Relaxed structures from a DFT study of the reaction N-H* + TiCl4 → N-TiCl3* + HCl (first ligand exchange) on AlN(10-10), with one NH2 on each top Al and one H on each top N

They can include metastable forms and reference structures, such as a clean host or a free molecule. Learned potentials proposed many of the starting structures, and made any amorphous part.

A slab (Al48Cl4H36N60Ti), relaxed in r2SCAN+rVV10 with the first 72 atoms held:
149
Lattice="10.556 0 0 -4.6852 8.7729 0 0 0 30" pbc="T T F"
H 1.182 0.505 6
H 3.919 1.971 6
H 6.657 3.428 6
H -1.161 4.895 6
H 1.577 6.352 6
H 4.315 7.818 6
H 2.739 0.37 6.476
H 5.476 1.83 6.475
H 8.215 3.294 6.476
H 0.396 4.754 6.476
H 3.135 6.218 6.476
H 5.872 7.679 6.476
N 1.778 0.233 6.77
N 4.515 1.695 6.77
N 7.253 3.156 6.771
N -0.566 4.62 6.77
N 2.173 6.081 6.771
N 4.91 7.544 6.77
H 8.093 1.277 7.665
H 0.274 2.738 7.665
H 3.012 4.201 7.665
H 5.75 5.662 7.665
H -2.068 7.125 7.665
H 0.67 8.586 7.665
Al 1.391 0.721 8.49
Al 4.128 2.183 8.49
Al 6.866 3.645 8.49
Al -0.952 5.107 8.49
Al 1.786 6.569 8.49
Al 4.524 8.031 8.49
N 8.298 0.921 8.607
N 0.48 2.384 8.607
N 3.218 3.846 8.607
N 5.956 5.308 8.607
N -1.863 6.77 8.607
N 0.875 8.232 8.607
N 3.023 0.95 9.423
N 5.761 2.412 9.423
N -2.057 3.875 9.423
N 0.681 5.337 9.423
N 3.418 6.799 9.423
N -4.4 8.261 9.423
Al 6.633 0.752 9.457
Al 9.371 2.214 9.457
Al 1.553 3.676 9.457
Al 4.29 5.138 9.457
Al 7.028 6.6 9.457
Al -0.79 8.062 9.457
Al 0.003 0.001 11.213
N 6.924 0.212 11.232
Al 2.741 1.463 11.213
N -0.894 1.674 11.232
Al 5.479 2.925 11.213
N 1.843 3.136 11.232
Al -2.339 4.387 11.213
N 4.581 4.598 11.232
Al 0.398 5.849 11.213
N -3.237 6.06 11.232
Al 3.136 7.311 11.213
N -0.499 7.522 11.232
Al 5.278 0.001 12.131
N 1.648 0.213 12.116
Al 8.016 1.463 12.131
N 4.386 1.676 12.116
Al 0.198 2.925 12.131
N 7.124 3.138 12.116
Al 2.936 4.387 12.131
N -0.694 4.6 12.116
Al 5.673 5.849 12.131
N 2.043 6.062 12.116
Al -2.145 7.311 12.131
N 4.781 7.524 12.116
Al 1.371 0.731 13.911
N 8.298 0.946 13.914
Al 4.104 2.192 13.904
N 0.477 2.406 13.918
Al 6.847 3.658 13.906
N 3.211 3.867 13.919
Al -0.971 5.119 13.909
N 5.955 5.332 13.922
Al 1.763 6.577 13.907
N -1.868 6.792 13.922
Al 4.505 8.043 13.905
N 0.868 8.251 13.917
Al 6.648 0.732 14.8
N 3.017 0.944 14.81
Al -1.165 2.195 14.816
N 5.754 2.406 14.796
Al 1.568 3.653 14.829
N -2.065 3.871 14.817
Al 4.303 5.114 14.813
N 0.671 5.329 14.813
Al -3.508 6.581 14.825
N 3.415 6.788 14.798
Al -0.776 8.042 14.827
N 6.147 8.25 14.814
Al -0.004 0.025 16.593
N 6.937 0.213 16.575
Al 2.724 1.485 16.594
N -0.891 1.676 16.601
Al 5.456 2.936 16.571
N 1.844 3.14 16.612
Al -2.35 4.411 16.595
N 4.584 4.594 16.604
Al 0.39 5.871 16.594
N -3.233 6.066 16.63
Al 3.114 7.327 16.57
N -0.499 7.521 16.615
N 1.656 0.191 17.435
N 4.396 1.653 17.419
N 7.125 3.12 17.419
N -0.686 4.577 17.449
N 2.053 6.05 17.422
N 4.783 7.499 17.438
Al 8.02 1.443 17.483
Al 5.668 5.829 17.486
Al 0.629 8.756 17.527
Al 0.22 2.885 17.565
Al 2.937 4.375 17.563
Al -2.123 7.317 17.566
H 1.433 0.623 18.353
H 4.338 1.914 18.411
H 6.921 3.282 18.411
H -0.815 4.841 18.427
H 1.912 6.426 18.372
H 4.558 7.716 18.415
N 0.58 2.303 19.241
N 1.002 8.342 19.242
N 8.202 1.104 19.289
N 3.101 4.074 19.318
N 5.972 5.538 19.365
N -2.036 6.936 19.359
H 9.015 0.582 19.599
H 6.898 5.965 19.6
H 1.372 2.792 19.656
H 5.944 4.577 19.727
H 0.226 7.873 19.711
H 8.269 1.967 19.826
H 3.654 3.386 19.81
H -1.375 6.333 19.832
H 5.257 6.033 19.916
H -0.083 2.11 19.978
H 2.884 4.816 19.972
H -2.186 7.71 19.999
Cl 5.701 2.458 20.433
Ti 6.687 0.21 20.749
Cl 3.497 7.102 20.682
Cl 8.162 1.267 22.244
Cl 0.546 8.213 22.267

A slab (Al48Cl4H36N60Ti), relaxed in r2SCAN+rVV10 with the first 72 atoms held:
149
Lattice="10.556 0 0 -4.6852 8.7729 0 0 0 30" pbc="T T F"
H 1.182 0.505 6
H 3.919 1.971 6
H 6.657 3.428 6
H -1.161 4.895 6
H 1.577 6.352 6
H 4.315 7.818 6
H 2.739 0.37 6.476
H 5.476 1.83 6.475
H 8.215 3.294 6.476
H 0.396 4.754 6.476
H 3.135 6.218 6.476
H 5.872 7.679 6.476
N 1.778 0.233 6.77
N 4.515 1.695 6.77
N 7.253 3.156 6.771
N -0.566 4.62 6.77
N 2.173 6.081 6.771
N 4.91 7.544 6.77
H 8.093 1.277 7.665
H 0.274 2.738 7.665
H 3.012 4.201 7.665
H 5.75 5.662 7.665
H -2.068 7.125 7.665
H 0.67 8.586 7.665
Al 1.391 0.721 8.49
Al 4.128 2.183 8.49
Al 6.866 3.645 8.49
Al -0.952 5.107 8.49
Al 1.786 6.569 8.49
Al 4.524 8.031 8.49
N 8.298 0.921 8.607
N 0.48 2.384 8.607
N 3.218 3.846 8.607
N 5.956 5.308 8.607
N -1.863 6.77 8.607
N 0.875 8.232 8.607
N 3.023 0.95 9.423
N 5.761 2.412 9.423
N -2.057 3.875 9.423
N 0.681 5.337 9.423
N 3.418 6.799 9.423
N -4.4 8.261 9.423
Al 6.633 0.752 9.457
Al 9.371 2.214 9.457
Al 1.553 3.676 9.457
Al 4.29 5.138 9.457
Al 7.028 6.6 9.457
Al -0.79 8.062 9.457
Al 0.003 0.001 11.213
N 6.924 0.212 11.232
Al 2.741 1.463 11.213
N -0.894 1.674 11.232
Al 5.479 2.925 11.213
N 1.843 3.136 11.232
Al -2.339 4.387 11.213
N 4.581 4.598 11.232
Al 0.398 5.849 11.213
N -3.237 6.06 11.232
Al 3.136 7.311 11.213
N -0.499 7.522 11.232
Al 5.278 0.001 12.131
N 1.648 0.213 12.116
Al 8.016 1.463 12.131
N 4.386 1.676 12.116
Al 0.198 2.925 12.131
N 7.124 3.138 12.116
Al 2.936 4.387 12.131
N -0.694 4.6 12.116
Al 5.673 5.849 12.131
N 2.043 6.062 12.116
Al -2.145 7.311 12.131
N 4.781 7.524 12.116
Al 1.368 0.731 13.905
N 8.294 0.943 13.917
Al 4.109 2.196 13.905
N 0.474 2.406 13.919
Al 6.846 3.657 13.908
N 3.215 3.869 13.919
Al -0.975 5.117 13.906
N 5.953 5.331 13.92
Al 1.768 6.58 13.906
N -1.867 6.791 13.921
Al 4.503 8.041 13.907
N 0.872 8.254 13.92
Al 6.652 0.733 14.818
N 3.02 0.94 14.8
Al 9.382 2.194 14.822
N 5.753 2.404 14.808
Al 1.568 3.657 14.817
N -2.066 3.871 14.811
Al 4.309 5.118 14.826
N 0.673 5.332 14.803
Al -3.513 6.579 14.825
N 3.409 6.791 14.809
Al -0.774 8.039 14.813
N -4.406 8.253 14.803
Al 10.539 0.024 16.579
N 6.923 0.213 16.607
Al 2.718 1.493 16.567
N 9.654 1.674 16.603
Al 5.473 2.953 16.586
N 1.848 3.143 16.601
Al 8.195 4.401 16.595
N 4.593 4.602 16.61
Al 0.388 5.857 16.579
N -3.225 6.07 16.62
Al 3.133 7.332 16.589
N -0.494 7.518 16.616
N 1.656 0.208 17.416
N 4.387 1.658 17.422
N 7.133 3.102 17.439
N -0.691 4.58 17.425
N 2.051 6.045 17.428
N 4.801 7.497 17.425
Al 0.21 2.898 17.533
Al 2.959 4.367 17.544
Al -2.138 7.324 17.512
Al 0.6 8.763 17.493
Al 8.033 1.44 17.562
Al 5.694 5.83 17.57
H 1.447 0.586 18.354
H 4.184 1.902 18.394
H 6.928 3.521 18.365
H -0.742 4.842 18.414
H 1.86 6.256 18.412
H 4.569 7.858 18.363
N 8.391 0.837 19.243
N 0.482 2.351 19.241
N 3.218 4.079 19.306
N 6.017 5.216 19.251
N 0.842 8.467 19.335
N -1.97 7.044 19.366
H 1.735 8.024 19.544
H 9.344 0.967 19.566
H 1.371 2.641 19.636
H -2.067 6.065 19.628
H 5.16 4.839 19.656
H 5.631 0.618 19.754
H 3.6 3.274 19.781
H -2.783 7.492 19.791
H -0.21 2.571 19.947
H 2.66 4.581 19.984
H 6.483 5.728 19.986
H 7.795 0.936 20.052
Cl 0.47 5.617 20.422
Cl 3.204 0.994 20.683
Ti -0.496 7.682 20.937
Cl -1.985 6.889 22.413
Cl 1.108 8.309 22.371

A slab (Al48Cl4H36N60Ti), relaxed in r2SCAN+rVV10 with the first 72 atoms held:
149
Lattice="10.556 0 0 -4.6852 8.7729 0 0 0 30" pbc="T T F"
H 1.182 0.505 6
H 3.919 1.971 6
H 6.657 3.428 6
H -1.161 4.895 6
H 1.577 6.352 6
H 4.315 7.818 6
H 2.739 0.37 6.476
H 5.476 1.83 6.475
H 8.215 3.294 6.476
H 0.396 4.754 6.476
H 3.135 6.218 6.476
H 5.872 7.679 6.476
N 1.778 0.233 6.77
N 4.515 1.695 6.77
N 7.253 3.156 6.771
N -0.566 4.62 6.77
N 2.173 6.081 6.771
N 4.91 7.544 6.77
H 8.093 1.277 7.665
H 0.274 2.738 7.665
H 3.012 4.201 7.665
H 5.75 5.662 7.665
H -2.068 7.125 7.665
H 0.67 8.586 7.665
Al 1.391 0.721 8.49
Al 4.128 2.183 8.49
Al 6.866 3.645 8.49
Al -0.952 5.107 8.49
Al 1.786 6.569 8.49
Al 4.524 8.031 8.49
N 8.298 0.921 8.607
N 0.48 2.384 8.607
N 3.218 3.846 8.607
N 5.956 5.308 8.607
N -1.863 6.77 8.607
N 0.875 8.232 8.607
N 3.023 0.95 9.423
N 5.761 2.412 9.423
N -2.057 3.875 9.423
N 0.681 5.337 9.423
N 3.418 6.799 9.423
N -4.4 8.261 9.423
Al 6.633 0.752 9.457
Al 9.371 2.214 9.457
Al 1.553 3.676 9.457
Al 4.29 5.138 9.457
Al 7.028 6.6 9.457
Al -0.79 8.062 9.457
Al 0.003 0.001 11.213
N 6.924 0.212 11.232
Al 2.741 1.463 11.213
N -0.894 1.674 11.232
Al 5.479 2.925 11.213
N 1.843 3.136 11.232
Al -2.339 4.387 11.213
N 4.581 4.598 11.232
Al 0.398 5.849 11.213
N -3.237 6.06 11.232
Al 3.136 7.311 11.213
N -0.499 7.522 11.232
Al 5.278 0.001 12.131
N 1.648 0.213 12.116
Al 8.016 1.463 12.131
N 4.386 1.676 12.116
Al 0.198 2.925 12.131
N 7.124 3.138 12.116
Al 2.936 4.387 12.131
N -0.694 4.6 12.116
Al 5.673 5.849 12.131
N 2.043 6.062 12.116
Al -2.145 7.311 12.131
N 4.781 7.524 12.116
Al 1.369 0.731 13.904
N 8.292 0.942 13.924
Al 4.108 2.191 13.904
N 0.477 2.406 13.917
Al 6.847 3.656 13.904
N 3.214 3.868 13.916
Al -0.971 5.122 13.907
N 5.95 5.331 13.915
Al 1.765 6.58 13.91
N -1.863 6.795 13.92
Al 4.5 8.042 13.908
N 0.873 8.253 13.924
Al 6.649 0.723 14.829
N 3.014 0.936 14.798
Al -1.167 2.196 14.815
N 5.759 2.398 14.794
Al 1.568 3.661 14.815
N -2.06 3.868 14.801
Al 4.303 5.12 14.818
N 0.673 5.334 14.814
Al -3.514 6.583 14.813
N 3.407 6.796 14.817
Al -0.77 8.038 14.832
N 6.144 8.258 14.807
Al 10.538 0.02 16.583
N 6.935 0.204 16.643
Al 2.729 1.491 16.567
N -0.896 1.68 16.611
Al 5.456 2.949 16.562
N 1.843 3.14 16.593
Al -2.355 4.422 16.574
N 4.582 4.602 16.595
Al 0.393 5.865 16.602
N -3.23 6.073 16.588
Al 3.127 7.31 16.608
N -0.479 7.526 16.631
N 1.648 0.207 17.415
N 4.394 1.654 17.394
N 7.124 3.128 17.408
N -0.695 4.58 17.436
N 4.8 7.498 17.436
Al 8.012 1.485 17.489
Al 0.225 2.922 17.53
Al 5.702 5.811 17.534
N 2.057 6.023 17.454
Al -2.132 7.299 17.538
Al 5.288 0.002 17.569
Al 2.964 4.342 17.553
H 4.142 2.067 18.314
H 6.872 3.526 18.332
H 1.518 0.469 18.393
H -0.879 4.91 18.392
H 1.924 6.268 18.443
H 4.634 7.691 18.429
N 3.346 3.667 19.2
N 6.093 5.222 19.21
N 0.349 2.509 19.313
N -1.935 6.867 19.27
N 8.384 1.276 19.354
N 0.813 8.588 19.403
H 9.345 1.688 19.529
H 7.026 5.482 19.523
H 4.256 3.91 19.578
H 8.403 0.318 19.732
H 1.175 2.056 19.687
H -1.034 6.754 19.714
H 4.747 0.401 19.798
H 0.198 3.297 19.938
H 2.679 3.822 19.947
H 7.725 1.742 19.979
H 5.464 5.402 19.983
H -2.556 7.198 19.997
Cl 3.52 7.084 20.462
Cl 0.798 5.536 20.735
Ti 1.291 7.829 21.016
Cl 6.956 0.746 22.199
Cl -0.618 8.055 22.203

A slab (Al48Cl4H36N60Ti), relaxed in r2SCAN+rVV10 with the first 72 atoms held:
149
Lattice="10.556 0 0 -4.6852 8.7729 0 0 0 30" pbc="T T F"
H 1.182 0.505 6
H 3.92 1.971 6
H 6.657 3.428 6
H -1.161 4.895 6
H 1.577 6.352 6
H 4.315 7.818 6
H 2.739 0.37 6.476
H 5.476 1.83 6.475
H 8.215 3.294 6.476
H 0.396 4.754 6.476
H 3.135 6.218 6.476
H 5.872 7.679 6.476
N 1.778 0.233 6.77
N 4.515 1.695 6.77
N 7.253 3.156 6.77
N -0.566 4.62 6.77
N 2.173 6.081 6.771
N 4.91 7.544 6.77
H 8.093 1.277 7.665
H 0.274 2.738 7.665
H 3.012 4.201 7.665
H 5.75 5.662 7.665
H -2.068 7.125 7.665
H 0.67 8.586 7.665
Al 1.391 0.721 8.49
Al 4.128 2.183 8.49
Al 6.866 3.645 8.49
Al -0.952 5.107 8.49
Al 1.786 6.569 8.49
Al 4.524 8.031 8.49
N 8.298 0.921 8.608
N 0.48 2.384 8.607
N 3.218 3.846 8.607
N 5.956 5.308 8.607
N -1.863 6.77 8.607
N 0.875 8.232 8.607
N 3.023 0.95 9.423
N 5.761 2.412 9.423
N -2.057 3.875 9.423
N 0.681 5.337 9.423
N 3.418 6.799 9.423
N -4.4 8.261 9.423
Al 6.633 0.752 9.457
Al 9.371 2.214 9.457
Al 1.553 3.676 9.457
Al 4.29 5.138 9.457
Al 7.028 6.6 9.457
Al -0.79 8.062 9.457
Al 0.003 0.001 11.213
N 6.924 0.212 11.232
Al 2.741 1.463 11.213
N -0.894 1.674 11.232
Al 5.479 2.925 11.213
N 1.844 3.136 11.232
Al -2.339 4.387 11.213
N 4.581 4.598 11.232
Al 0.398 5.849 11.213
N -3.237 6.06 11.232
Al 3.136 7.311 11.213
N -0.499 7.522 11.232
Al 5.278 0.001 12.131
N 1.648 0.214 12.116
Al 8.016 1.463 12.131
N 4.386 1.676 12.116
Al 0.198 2.925 12.131
N 7.124 3.138 12.116
Al 2.936 4.387 12.131
N -0.694 4.6 12.116
Al 5.673 5.849 12.131
N 2.043 6.062 12.116
Al -2.145 7.311 12.131
N 4.781 7.524 12.116
Al 1.368 0.731 13.905
N 8.294 0.943 13.917
Al 4.109 2.196 13.905
N 0.475 2.406 13.919
Al 6.846 3.657 13.909
N 3.215 3.869 13.919
Al -0.975 5.117 13.907
N 5.953 5.33 13.921
Al 1.768 6.58 13.906
N -1.867 6.791 13.921
Al 4.503 8.041 13.907
N 0.872 8.254 13.92
Al 6.652 0.733 14.818
N 3.02 0.94 14.801
Al 9.382 2.194 14.822
N 5.753 2.404 14.808
Al 1.568 3.657 14.817
N -2.065 3.871 14.811
Al 4.309 5.118 14.826
N 0.673 5.332 14.803
Al -3.513 6.578 14.826
N 3.409 6.791 14.809
Al -0.774 8.039 14.813
N -4.406 8.253 14.803
Al 10.539 0.023 16.58
N 6.923 0.213 16.607
Al 2.718 1.494 16.567
N 9.655 1.674 16.603
Al 5.473 2.953 16.587
N 1.848 3.143 16.601
Al 8.195 4.401 16.595
N 4.593 4.602 16.611
Al 0.388 5.857 16.579
N -3.225 6.07 16.62
Al 3.133 7.332 16.589
N -0.494 7.518 16.616
N 1.656 0.208 17.416
N 4.387 1.657 17.422
N 7.133 3.102 17.439
N -0.691 4.58 17.425
N 2.05 6.045 17.428
N 4.801 7.497 17.425
Al 0.211 2.898 17.533
Al 2.959 4.368 17.544
Al -2.137 7.325 17.512
Al 0.6 8.763 17.493
Al 8.033 1.44 17.562
Al 5.694 5.829 17.571
H 1.447 0.586 18.355
H 4.183 1.901 18.395
H 6.927 3.52 18.364
H -0.742 4.842 18.414
H 1.861 6.256 18.412
H 4.569 7.859 18.363
N 8.394 0.837 19.242
N 0.485 2.352 19.241
N 3.219 4.085 19.306
N 6.018 5.214 19.251
N 0.844 8.467 19.334
N -1.968 7.046 19.366
H 1.735 8.019 19.543
H 9.346 0.971 19.566
H 1.375 2.64 19.633
H -2.056 6.067 19.629
H 5.161 4.851 19.666
H 5.638 0.617 19.754
H 3.617 3.288 19.782
H -2.783 7.488 19.792
H -0.205 2.572 19.949
H 2.649 4.576 19.983
H 6.503 5.717 19.98
H 7.797 0.93 20.052
Cl 0.47 5.618 20.423
Cl 3.208 0.997 20.682
Ti -0.495 7.686 20.937
Cl -1.983 6.892 22.412
Cl 1.113 8.308 22.369

A slab (Al48Cl3H35N60Ti), relaxed in r2SCAN+rVV10 with the first 72 atoms held:
147
Lattice="10.556 0 0 -4.6852 8.7729 0 0 0 30" pbc="T T F"
H 1.182 0.505 6
H 3.919 1.971 6
H 6.657 3.428 6
H -1.161 4.895 6
H 1.577 6.352 6
H 4.315 7.818 6
H 2.739 0.37 6.476
H 5.476 1.83 6.475
H 8.215 3.294 6.476
H 0.396 4.754 6.476
H 3.135 6.218 6.476
H 5.872 7.679 6.476
N 1.778 0.233 6.77
N 4.515 1.695 6.77
N 7.253 3.156 6.771
N -0.566 4.62 6.77
N 2.173 6.081 6.771
N 4.91 7.544 6.77
H 8.093 1.277 7.665
H 0.274 2.738 7.665
H 3.012 4.201 7.665
H 5.75 5.662 7.665
H -2.068 7.125 7.665
H 0.67 8.586 7.665
Al 1.391 0.721 8.49
Al 4.128 2.183 8.49
Al 6.866 3.645 8.49
Al -0.952 5.107 8.49
Al 1.786 6.569 8.49
Al 4.524 8.031 8.49
N 8.298 0.921 8.607
N 0.48 2.384 8.607
N 3.218 3.846 8.607
N 5.956 5.308 8.607
N -1.863 6.77 8.607
N 0.875 8.232 8.607
N 3.023 0.95 9.423
N 5.761 2.412 9.423
N -2.057 3.875 9.423
N 0.681 5.337 9.423
N 3.418 6.799 9.423
N -4.4 8.261 9.423
Al 6.633 0.752 9.457
Al 9.371 2.214 9.457
Al 1.553 3.676 9.457
Al 4.29 5.138 9.457
Al 7.028 6.6 9.457
Al -0.79 8.062 9.457
Al 0.003 0.001 11.213
N 6.924 0.212 11.232
Al 2.741 1.463 11.213
N -0.894 1.674 11.232
Al 5.479 2.925 11.213
N 1.843 3.136 11.232
Al -2.339 4.387 11.213
N 4.581 4.598 11.232
Al 0.398 5.849 11.213
N -3.237 6.06 11.232
Al 3.136 7.311 11.213
N -0.499 7.522 11.232
Al 5.278 0.001 12.131
N 1.648 0.213 12.116
Al 8.016 1.463 12.131
N 4.386 1.676 12.116
Al 0.198 2.925 12.131
N 7.124 3.138 12.116
Al 2.936 4.387 12.131
N -0.694 4.6 12.116
Al 5.673 5.849 12.131
N 2.043 6.062 12.116
Al -2.145 7.311 12.131
N 4.781 7.524 12.116
Al 1.371 0.731 13.906
N 8.295 0.942 13.918
Al 4.106 2.193 13.908
N 0.479 2.407 13.913
Al 6.845 3.658 13.904
N 3.212 3.867 13.919
Al -0.972 5.12 13.91
N 5.952 5.331 13.919
Al 1.764 6.579 13.906
N -1.866 6.793 13.923
Al 4.506 8.041 13.907
N 0.868 8.253 13.919
Al 6.647 0.728 14.81
N 3.014 0.941 14.809
Al -1.166 2.198 14.807
N 5.758 2.404 14.802
Al 1.565 3.657 14.821
N 8.489 3.868 14.807
Al 4.307 5.117 14.821
N 0.674 5.335 14.814
Al -3.512 6.576 14.828
N 3.41 6.791 14.804
Al -0.775 8.041 14.828
N -4.404 8.253 14.805
Al -0.008 0.019 16.58
N 6.922 0.204 16.604
Al 2.725 1.49 16.585
N -0.881 1.681 16.585
Al 5.462 2.952 16.576
N 1.834 3.136 16.604
Al -2.351 4.412 16.587
N 4.586 4.6 16.605
Al 0.385 5.867 16.599
N -3.234 6.061 16.616
Al 3.128 7.318 16.582
N -0.488 7.533 16.628
N 1.659 0.195 17.436
N 4.396 1.664 17.418
N 7.135 3.108 17.429
N -0.689 4.575 17.432
N 2.054 6.039 17.44
N 4.792 7.502 17.419
Al 5.287 0.016 17.517
Al 8.04 1.44 17.474
Al 0.207 2.916 17.545
Al 2.952 4.351 17.541
Al 5.684 5.83 17.561
Al -2.129 7.284 17.562
H 4.169 2.071 18.345
H 1.46 0.47 18.401
H 6.968 3.331 18.415
H -0.897 4.984 18.359
H 2.002 6.293 18.434
H 4.595 7.827 18.373
N 8.404 0.938 19.205
N 3.225 3.717 19.219
N 0.349 2.425 19.306
N 5.901 5.541 19.329
N -1.828 6.691 19.253
N 0.822 8.531 19.386
H 9.363 1.252 19.469
H 1.239 2.172 19.715
H 4.044 4.082 19.693
H -2.681 6.323 19.676
H 0.715 7.561 19.673
H 4.756 0.277 19.838
H 6.234 4.717 19.811
H 2.465 3.77 19.884
H -0.142 2.966 20.011
H 5.293 6.033 19.975
H -1.333 7.201 19.969
Ti 7.294 0.439 20.529
Cl 2.898 6.878 20.652
Cl 5.974 2.336 20.785
Cl 8.475 0.791 22.388

A slab (Al48Cl3H35N60Ti), relaxed in r2SCAN+rVV10 with the first 72 atoms held:
147
Lattice="10.556 0 0 -4.6852 8.7729 0 0 0 30" pbc="T T F"
H 1.182 0.505 6
H 3.919 1.971 6
H 6.657 3.428 6
H -1.161 4.895 6
H 1.577 6.352 6
H 4.315 7.818 6
H 2.739 0.37 6.476
H 5.476 1.83 6.475
H 8.215 3.294 6.476
H 0.396 4.754 6.476
H 3.135 6.218 6.476
H 5.872 7.679 6.476
N 1.778 0.233 6.77
N 4.515 1.695 6.77
N 7.253 3.156 6.771
N -0.566 4.62 6.77
N 2.173 6.081 6.771
N 4.91 7.544 6.77
H 8.093 1.277 7.665
H 0.274 2.738 7.665
H 3.012 4.201 7.665
H 5.75 5.662 7.665
H -2.068 7.125 7.665
H 0.67 8.586 7.665
Al 1.391 0.721 8.49
Al 4.128 2.183 8.49
Al 6.866 3.645 8.49
Al -0.952 5.107 8.49
Al 1.786 6.569 8.49
Al 4.524 8.031 8.49
N 8.298 0.921 8.607
N 0.48 2.384 8.607
N 3.218 3.846 8.607
N 5.956 5.308 8.607
N -1.863 6.77 8.607
N 0.875 8.232 8.607
N 3.023 0.95 9.423
N 5.761 2.412 9.423
N -2.057 3.875 9.423
N 0.681 5.337 9.423
N 3.418 6.799 9.423
N -4.4 8.261 9.423
Al 6.633 0.752 9.457
Al 9.371 2.214 9.457
Al 1.553 3.676 9.457
Al 4.29 5.138 9.457
Al 7.028 6.6 9.457
Al -0.79 8.062 9.457
Al 0.003 0.001 11.213
N 6.924 0.212 11.232
Al 2.741 1.463 11.213
N -0.894 1.674 11.232
Al 5.479 2.925 11.213
N 1.843 3.136 11.232
Al -2.339 4.387 11.213
N 4.581 4.598 11.232
Al 0.398 5.849 11.213
N -3.237 6.06 11.232
Al 3.136 7.311 11.213
N -0.499 7.522 11.232
Al 5.278 0.001 12.131
N 1.648 0.213 12.116
Al 8.016 1.463 12.131
N 4.386 1.676 12.116
Al 0.198 2.925 12.131
N 7.124 3.138 12.116
Al 2.936 4.387 12.131
N -0.694 4.6 12.116
Al 5.673 5.849 12.131
N 2.043 6.062 12.116
Al -2.145 7.311 12.131
N 4.781 7.524 12.116
Al 1.37 0.732 13.906
N 8.294 0.942 13.918
Al 4.106 2.194 13.907
N 0.477 2.407 13.915
Al 6.846 3.658 13.905
N 3.213 3.867 13.92
Al -0.971 5.119 13.909
N 5.951 5.331 13.92
Al 1.765 6.578 13.906
N -1.867 6.792 13.919
Al 4.506 8.041 13.908
N 0.869 8.252 13.918
Al 6.648 0.728 14.81
N 3.017 0.942 14.809
Al -1.168 2.197 14.813
N 5.756 2.402 14.804
Al 1.566 3.656 14.823
N -2.066 3.869 14.805
Al 4.306 5.115 14.823
N 0.676 5.334 14.813
Al -3.512 6.58 14.825
N 3.41 6.79 14.806
Al -0.777 8.04 14.819
N -4.405 8.256 14.806
Al -0.004 0.025 16.585
N 6.92 0.203 16.606
Al 2.715 1.487 16.584
N -0.893 1.678 16.595
Al 5.473 2.955 16.577
N 1.835 3.135 16.605
Al -2.357 4.411 16.586
N 4.585 4.596 16.61
Al 0.385 5.863 16.597
N -3.234 6.067 16.61
Al 3.13 7.318 16.584
N -0.495 7.527 16.612
N 1.664 0.194 17.442
N 4.395 1.662 17.419
N 7.134 3.11 17.431
N -0.691 4.577 17.424
N 2.057 6.033 17.45
N 4.794 7.506 17.415
Al 8.029 1.448 17.496
Al 0.599 8.767 17.493
Al 0.199 2.908 17.554
Al 2.955 4.343 17.553
Al 5.685 5.831 17.553
Al -2.135 7.287 17.557
H 1.429 0.543 18.383
H 4.257 1.96 18.387
H 6.961 3.457 18.386
H -0.855 4.955 18.368
H 1.996 6.308 18.436
H 4.594 7.791 18.38
N 8.32 0.926 19.237
N 0.428 2.346 19.276
N 3.091 3.846 19.289
N 5.978 5.34 19.273
N -1.822 6.702 19.253
N 0.768 8.446 19.355
H 9.294 1.058 19.541
H 1.348 2.628 19.621
H -2.455 5.985 19.596
H 0.624 7.466 19.589
H 3.821 3.305 19.733
H 5.249 4.775 19.691
H 4.685 0.167 19.806
H -0.229 2.638 19.992
H 2.757 4.493 19.993
H 6.175 6.061 19.957
H -1.624 7.31 20.034
Ti 7.177 0.403 20.542
Cl 2.885 6.885 20.702
Cl 5.708 2.197 20.798
Cl 8.277 0.839 22.431
